Relaxed structures from a DFT study of a free-standing (112) film of 8 cation layers cut from tetragonal (P42/nmc) Hf0.5Zr0.5O2; indexed on a 3.6 × 3.6 × 5.2 Å cell, Hf and Zr in alternate planes, with 3 NH3 taken up on each face per 37 Å² cell

They can include metastable forms, forms that only their symmetry keeps from distorting, and reference structures, such as a clean host or a free molecule. Many lattices were held, and may come from another functional. Learned potentials proposed many of the starting structures, and made any amorphous part.

A film (18 H, 8 Hf, 6 N, 32 O and 8 Zr atoms), relaxed in r2SCAN+rVV10:
72
Lattice="5.0625 0 0 0 7.2434 0 0 0 33.6" pbc="T T F"
H 0.033 1.984 6.993
H 3.996 3.171 7.059
N 4.18 2.22 7.361
H 2.929 0.687 7.714
H 2.028 3.184 7.95
H 1.431 0.044 8.078
H 2.753 6.31 8.118
N 2.422 0.011 8.298
H 4.289 2.273 8.375
H 1.009 4.408 8.356
N 1.765 3.82 8.691
H 0.969 2.257 9.554
O 0.806 1.491 10.146
O 3.799 5.793 10.351
O 3.44 2.298 10.606
Hf 2.584 4.217 10.614
Zr 2.526 0.298 10.655
O 1.318 5.885 10.716
Hf 4.926 2.163 12.08
O 1.227 3.679 12.053
O 3.842 0.255 12.218
Zr 0.007 5.817 12.259
O 3.806 4.162 12.41
O 1.319 0.634 12.456
O 3.957 2.069 13.911
O 1.322 5.646 13.865
Hf 2.596 0.476 14.134
Zr 2.592 4.03 14.151
O 3.842 6.03 14.283
O 1.489 2.351 14.43
O 1.324 0.216 15.747
O 3.891 3.917 15.73
Zr 0.068 2.263 15.907
Hf 0.041 5.874 15.894
O 3.843 0.645 16.071
O 1.351 4.289 16.096
O 1.31 2.12 17.579
O 3.882 5.718 17.554
Zr 2.599 0.501 17.742
Hf 2.572 4.134 17.755
O 3.854 2.549 17.904
O 1.36 6.091 17.919
O 4.023 0.414 19.217
O 1.312 3.979 19.367
Hf 0.064 2.289 19.516
Zr 0.061 5.978 19.498
O 1.429 0.698 19.738
O 3.855 4.363 19.786
O 3.847 2.132 21.194
O 1.274 5.848 21.239
O 1.308 2.511 21.431
Zr 2.536 4.189 21.39
Hf 2.392 0.603 21.571
O 3.758 6.332 21.597
O 3.847 4.127 22.934
O 0.908 0.469 23.047
Zr 5.054 2.47 22.996
Hf 0.052 5.794 23.035
O 1.267 4.217 23.297
O 3.337 1.277 23.505
H 3.5 0.512 24.1
N 4.302 6.188 24.962
H 1.738 0.49 25.253
H 3.545 5.602 25.299
N 4.952 2.762 25.353
H 0.22 3.709 25.529
H 3.963 2.728 25.578
H 4.57 6.822 25.702
H 0.403 2.088 25.935
N 1.656 0.559 26.27
H 2.581 0.805 26.607
H 1.487 6.855 26.594

A film (18 H, 8 Hf, 6 N, 32 O and 8 Zr atoms), relaxed in r2SCAN+rVV10:
72
Lattice="5.0625 0 0 0 7.2434 0 0 0 33.7" pbc="T T F"
H 0.09 2.12 7.004
H 1.74 0.405 7.8
N 4.59 2.497 7.76
H 3.787 1.873 7.859
H 3.258 7.068 7.866
H 2.863 3.879 7.983
H 1.204 3.955 8.099
N 2.449 0.053 8.435
H 2.115 5.323 8.393
N 2.078 4.292 8.497
H 0.041 2.357 8.639
H 4.471 5.352 9.485
O 1.121 2.153 10.31
O 4.241 4.837 10.26
Zr 2.382 0.503 10.565
O 3.58 2.221 10.557
Hf 2.352 3.827 10.725
O 1.638 5.809 11.001
O 4.187 0.06 11.513
Hf 4.921 2.058 12.066
Zr 4.977 5.588 12.234
O 1.125 3.697 12.435
O 1.564 0.864 12.506
O 3.659 3.934 12.457
O 4.158 1.527 13.903
O 1.155 5.854 13.927
O 3.688 6.033 14.049
Zr 2.414 4.159 14.184
Hf 2.395 0.422 14.308
O 1.694 2.359 14.815
O 4.247 3.878 15.243
Hf 4.933 5.815 15.758
Zr 4.921 2.069 15.872
O 1.13 0.228 16.015
O 3.661 0.368 16.138
O 1.698 4.748 16.124
O 1.13 2.402 17.562
O 4.229 5.266 17.576
O 3.661 2.542 17.684
Zr 2.39 0.702 17.827
Hf 2.403 4.199 17.942
O 1.715 6.136 18.455
O 4.226 0.412 18.883
Hf 4.926 2.349 19.391
Zr 4.946 5.856 19.516
O 1.158 3.981 19.649
O 1.627 1.243 19.797
O 3.687 4.16 19.774
O 4.096 1.905 21.194
O 1.128 6.079 21.244
O 3.656 6.317 21.265
Zr 2.446 4.425 21.465
Hf 2.391 0.713 21.633
O 1.655 2.709 22.184
O 4.171 4.204 22.696
Hf 4.884 6.186 22.975
O 1.05 0.548 23.142
Zr 4.914 2.265 23.135
O 3.654 0.618 23.392
O 1.71 5.175 23.441
H 1.94 4.659 24.216
H 2.574 0.413 25.061
N 4.61 5.72 25.203
N 4.984 2.72 25.264
H 4.649 4.689 25.307
H 3.735 6.056 25.6
H 0.331 6.134 25.716
H 1.258 0.898 25.842
H 0.731 2.948 25.834
N 2.061 0.274 25.94
H 4.274 2.369 25.9
H 2.624 0.651 26.696

A film (18 H, 8 Hf, 6 N, 32 O and 8 Zr atoms), relaxed in r2SCAN+rVV10:
72
Lattice="5.0625 0 0 0 7.2434 0 0 0 33.9" pbc="T T F"
H 0.721 5.53 7.022
H 4.405 5.107 7.807
N 0.081 5.806 7.759
H 2.154 0.31 7.984
H 3.796 0.194 8.054
H 1.924 4.008 8.096
H 2.992 1.664 8.367
N 2.978 0.641 8.48
O 2.512 3.549 8.701
H 0.55 5.739 8.665
H 0.648 1.969 9.574
H 0.226 0.407 9.742
N 0.695 1.178 10.212
O 3.89 5.749 10.392
O 1.419 5.819 10.571
Hf 2.627 4.111 10.672
Zr 2.69 0.204 10.779
O 3.33 2.206 11.116
O 0.82 3.632 11.59
Zr 0.101 5.649 12.147
Hf 0.055 1.908 12.305
O 3.91 0.084 12.524
O 1.377 0.263 12.543
O 3.399 4.516 12.577
O 3.876 2.218 13.972
O 0.807 5.089 14.01
O 1.338 2.36 14.096
Hf 2.609 0.535 14.248
Zr 2.627 4.027 14.389
O 3.329 5.99 14.887
O 0.789 0.214 15.316
Zr 0.094 2.168 15.831
Hf 0.092 5.663 15.945
O 3.889 3.854 16.109
O 3.285 1.141 16.166
O 1.358 3.969 16.23
O 3.89 6.01 17.606
O 0.753 1.595 17.669
O 1.358 6.126 17.73
Hf 2.623 4.318 17.89
Zr 2.626 0.567 18.005
O 3.319 2.522 18.52
O 0.802 3.99 18.954
Zr 0.098 5.952 19.454
Hf 0.075 2.202 19.587
O 3.868 0.372 19.739
O 3.342 4.888 19.827
O 1.345 0.522 19.864
O 3.905 2.465 21.288
O 1.374 2.659 21.316
O 0.869 5.467 21.267
Hf 2.58 0.828 21.532
Zr 2.628 4.338 21.683
O 3.345 6.354 22.254
O 0.8 0.533 22.72
Zr 0.156 2.538 23.052
O 3.952 4.159 23.238
Hf 0.079 5.874 23.184
O 1.36 4.226 23.472
N 3.223 1.579 23.629
H 2.753 2.38 24.047
H 3.146 0.8 24.28
O 4.935 6.46 25.123
H 2.489 4.641 25.229
N 0.474 1.976 25.338
H 0.247 0.961 25.4
H 4.163 6.076 25.604
H 1.402 2.125 25.72
H 4.889 2.491 25.926
N 2.569 5.227 26.065
H 1.678 5.726 26.092
H 2.598 4.621 26.878
